Relaxed surfaces of SbAs3Sc4O16 (P-4m2)

Miller indices refer to the conventional cell with roughly a = 6.8 Å, c = 6.2 Å. A slab's termination, or an adsorbate's site, needn't be the most stable one. Unless it was free, the lattice is the bulk crystal's, which may come from another functional.

A (100) slab (6 As, 32 O, 2 Sb and 8 Sc atoms), relaxed in r2SCAN with the first 20 atoms held:
48
Lattice="6.2572 0 0 0 6.7569 0 0 0 27.6229" pbc="T T F"
Sb 0 0 12.086
Sc 3.129 0 12.086
O 4.959 1.33 12.086
O 2.623 2.122 12.086
As 1.498 3.378 12.086
Sc 4.565 3.378 12.086
O 2.623 4.635 12.086
O 4.959 5.427 12.086
O 1.298 0 13.416
O 0.381 3.378 13.351
O 3.634 0 14.208
O 4.253 3.378 14.207
Sc 1.692 0 15.464
As 4.76 0 15.464
O 5.876 1.265 15.464
O 2.004 2.121 15.464
Sc 0 3.378 15.464
As 3.129 3.378 15.464
O 2.004 4.636 15.464
O 5.876 5.492 15.464
O 3.521 0 7.471
O 4.391 3.378 7.5
As 4.74 0 8.615
O 5.902 1.247 8.631
O 1.98 2.134 8.598
As 3.145 3.378 8.616
O 1.98 4.623 8.598
O 5.902 5.51 8.631
Sc 1.784 0 8.761
Sc 6.122 3.378 8.806
O 3.68 0 9.973
O 4.185 3.378 9.991
O 1.318 0 10.765
O 0.359 3.378 10.834
O 3.624 0 16.717
O 4.287 3.378 16.701
O 1.201 0 17.548
O 0.415 3.378 17.523
Sc 4.703 3.378 18.726
Sc 3.085 0 18.762
O 2.684 2.146 18.829
O 2.684 4.611 18.829
As 1.511 3.378 18.853
Sb 0.069 0 19.074
O 4.943 1.293 19.066
O 4.943 5.464 19.066
O 0.315 3.378 20.017
O 1.528 0 20.221

A (112) slab (12 As, 64 O, 4 Sb and 16 Sc atoms), relaxed in r2SCAN with the first 40 atoms held:
96
Lattice="9.5557 0 0 0 11.4221 0 0 0 25.7121" pbc="T T F"
O 1.495 0.89 11.047
O 5.718 9.355 10.976
O 5.667 3.782 11.094
O 1.5 6.674 11.149
Sc 7.167 7.927 11.44
As 2.389 2.25 11.492
Sc 0 5.142 11.547
As 4.778 5.142 11.547
Sc 0 10.853 11.547
Sb 4.778 10.853 11.547
As 2.389 8.034 11.603
Sc 7.167 2.356 11.655
O 1.5 3.61 11.946
O 5.667 6.502 12.001
O 1.495 9.394 12.048
O 5.718 0.929 12.118
O 8.615 6.931 12.564
O 8.666 1.272 12.737
O 8.061 9.811 12.685
O 8.055 4.164 12.792
O 3.278 2.123 12.92
O 3.889 5.014 12.975
O 3.283 7.897 13.027
O 3.837 10.777 13.149
O 0.94 5.358 13.594
O 6.272 8.315 13.665
O 0.889 11.207 13.711
O 6.278 2.677 13.766
Sc 2.389 3.93 14.058
As 7.167 9.675 14.109
As 0 1.145 14.165
Sc 4.778 1.145 14.165
As 7.167 4.037 14.221
Sb 0 6.856 14.165
Sc 4.778 6.856 14.165
Sc 2.389 9.781 14.272
O 0.889 2.505 14.618
O 6.278 11.034 14.564
O 6.272 5.397 14.665
O 0.94 8.354 14.736
O 8.629 9.645 7.527
O 8.16 2.076 7.923
O 8.476 5.036 7.85
O 3.775 7.333 7.945
O 6.381 11.197 8.123
O 1.243 2.113 8.301
O 5.987 4.812 8.467
O 0.831 7.794 8.64
Sb 9.457 3.414 8.733
O 6.646 7.409 8.728
As 7.281 5.825 8.815
Sc 4.881 8.485 8.837
As 9.426 9.165 8.842
As 7.271 0.909 8.875
Sc 2.142 0.541 9.147
Sc 2.296 6.552 9.073
Sc 4.863 3.444 9.273
O 1.137 4.784 9.294
O 0.923 10.458 9.429
O 6.152 2 9.622
O 3.813 11.019 9.923
O 3.299 2.343 10.075
O 3.851 5.223 10.142
O 3.341 8.157 10.236
O 8.129 0.582 10.329
O 7.912 6.01 10.386
O 8.624 9.039 10.377
O 8.675 3.397 10.476
O 3.898 2.889 15.236
O 3.134 0.276 15.327
O 3.846 8.669 15.335
O 3.351 5.704 15.383
O 8.119 9.551 15.477
O 8.629 1.064 15.57
O 8.077 3.944 15.637
O 8.591 6.689 15.789
O 1.374 4.286 16.09
O 5.701 7.25 16.283
O 5.915 1.502 16.418
Sc 0.086 2.843 16.439
Sc 6.92 5.746 16.566
Sc 7.074 11.157 16.639
As 2.493 5.377 16.837
As 2.503 0.461 16.898
As 4.648 8.543 16.87
Sc 0.103 9.224 16.875
Sb 4.68 2.872 16.979
O 1.868 10.299 16.984
O 5.609 9.914 17.072
O 1.209 1.474 17.246
O 6.021 4.173 17.411
O 1.603 6.511 17.589
O 3.382 4.21 17.789
O 8.552 10.376 17.767
O 3.698 1.25 17.862
O 3.851 8.064 18.185

A (210) slab (12 As, 64 O, 4 Sb and 16 Sc atoms), relaxed in r2SCAN with the first 40 atoms held:
96
Lattice="6.2572 0 0 0 15.1089 0 0 0 27.797" pbc="T T F"
Sc 1.692 4.533 11.661
As 4.76 4.533 11.661
Sb 0 12.087 11.661
Sc 3.129 12.087 11.661
O 4.253 0.948 12.047
O 0.381 8.5 12.041
O 5.876 3.401 12.227
O 4.959 10.898 12.256
O 2.004 2.636 12.61
O 2.623 10.189 12.61
O 3.634 5.095 12.785
O 1.298 12.682 12.851
Sc 0 1.511 13.172
As 3.129 1.511 13.172
As 1.498 9.065 13.172
Sc 4.565 9.065 13.172
O 1.298 5.449 13.494
O 3.634 13.036 13.559
O 2.004 0.386 13.735
O 2.623 7.941 13.734
O 4.959 7.233 14.088
O 5.876 14.729 14.117
O 4.253 2.073 14.297
O 0.381 9.631 14.303
Sb 0 6.044 14.683
Sc 3.129 6.044 14.683
Sc 1.692 13.598 14.683
As 4.76 13.598 14.683
O 0.381 2.456 15.063
O 4.253 10.014 15.069
O 5.876 12.467 15.249
O 4.959 4.854 15.278
O 2.623 4.146 15.632
O 2.004 11.701 15.632
O 3.634 14.16 15.807
O 1.298 6.638 15.873
As 1.498 3.022 16.194
Sc 4.565 3.022 16.194
Sc 0 10.576 16.194
As 3.129 10.576 16.194
O 1.569 2.709 7.389
O 3.411 10.163 7.552
O 4.741 3.957 7.805
O 6.082 11.395 7.938
Sb 0.027 3.068 8.401
As 4.738 10.549 8.536
Sc 1.632 10.443 8.739
Sc 3.146 2.943 8.769
O 5.072 1.761 9.105
O 4.334 6.922 9.104
O 0.306 14.518 9.106
O 5.758 9.309 9.185
O 2.695 1.04 9.534
O 1.943 8.567 9.494
O 1.211 3.692 9.768
O 3.739 11.225 9.764
As 3.126 7.483 10.102
As 1.507 15.066 10.121
Sc 4.745 0.079 10.243
Sc 6.086 7.597 10.26
O 1.306 11.442 10.482
O 3.626 3.944 10.553
O 1.969 6.385 10.662
O 2.651 13.945 10.668
O 5.861 5.683 11.133
O 4.982 13.319 11.121
O 0.46 0.606 11.319
O 4.154 8.134 11.31
O 1.17 14.509 16.519
O 3.715 6.986 16.567
O 2.61 1.871 16.7
O 2.032 9.433 16.739
O 5.922 8.722 17.173
O 4.915 1.227 17.29
O 0.369 3.62 17.312
O 4.265 11.164 17.307
Sc 1.822 7.543 17.643
Sc 3.013 15.061 17.625
As 4.766 7.634 17.756
Sb 0.01 0.056 17.866
O 4.136 3.93 18.04
O 0.464 11.414 18.039
O 5.948 6.534 18.341
O 4.861 14.039 18.471
O 2.128 5.826 18.726
O 2.522 13.255 18.668
O 3.591 8.213 18.78
O 1.422 0.658 18.9
Sc 0.029 4.652 19.07
Sc 4.533 12.116 19.098
As 3.153 4.555 19.303
As 1.462 12.036 19.291
O 1.81 3.693 19.878
O 2.777 11.144 19.89
O 4.501 4.893 20.279
O 0.132 12.426 20.267

A (110) slab (9 As, 48 O, 3 Sb and 12 Sc atoms), relaxed in r2SCAN with the first 40 atoms held:
72
Lattice="6.2572 0 0 0 9.5557 0 0 0 31.0632" pbc="T T F"
O 2.623 1.5 11.668
O 0.381 3.283 11.674
O 5.876 6.272 11.674
O 3.634 8.055 11.668
O 4.959 0.94 12.228
O 1.298 8.615 12.228
O 4.253 3.889 12.279
O 2.004 5.667 12.279
Sb 0 0 13.168
Sc 3.129 0 13.168
Sc 0 4.778 13.168
As 3.129 4.778 13.168
O 1.298 0.94 14.109
O 2.004 3.889 14.058
O 4.253 5.667 14.058
O 4.959 8.615 14.109
O 3.634 1.5 14.669
O 5.876 3.283 14.663
O 0.381 6.272 14.663
O 2.623 8.055 14.669
Sc 1.692 2.389 15.557
As 4.76 2.389 15.557
As 1.498 7.167 15.557
Sc 4.565 7.167 15.557
O 3.634 3.278 16.446
O 2.623 6.278 16.446
O 5.876 1.495 16.451
O 0.381 8.061 16.451
O 1.298 3.837 17.006
O 4.959 5.718 17.006
O 2.004 0.889 17.057
O 4.253 8.666 17.057
Sc 0 0 17.946
As 3.129 0 17.946
Sb 0 4.778 17.946
Sc 3.129 4.778 17.946
O 4.253 0.889 18.835
O 2.004 8.666 18.835
O 4.959 3.837 18.887
O 1.298 5.718 18.887
O 1.545 4.113 7.291
O 4.712 5.443 7.291
Sb 0 4.778 8.125
Sc 3.129 4.778 8.547
O 5.05 3.769 9.225
O 1.207 5.786 9.225
O 0.305 1.512 9.912
O 2.673 3.21 9.869
O 3.584 6.346 9.869
O 5.952 8.044 9.912
As 1.484 2.341 10.744
As 4.773 7.215 10.744
Sc 4.736 2.489 10.83
Sc 1.522 7.066 10.83
O 2.546 3.284 19.421
O 3.711 6.272 19.421
O 0.334 1.448 19.488
O 5.923 8.108 19.488
Sc 4.434 2.428 20.287
Sc 1.823 7.128 20.287
As 1.492 2.314 20.366
As 4.765 7.241 20.366
O 2.674 1.467 21.173
O 3.583 8.089 21.173
O 0.322 3.204 21.251
O 5.935 6.351 21.251
O 4.139 3.774 21.826
O 2.119 5.782 21.826
Sc 0 4.778 22.531
As 3.129 4.778 22.807
O 1.784 4.137 23.617
O 4.473 5.419 23.617
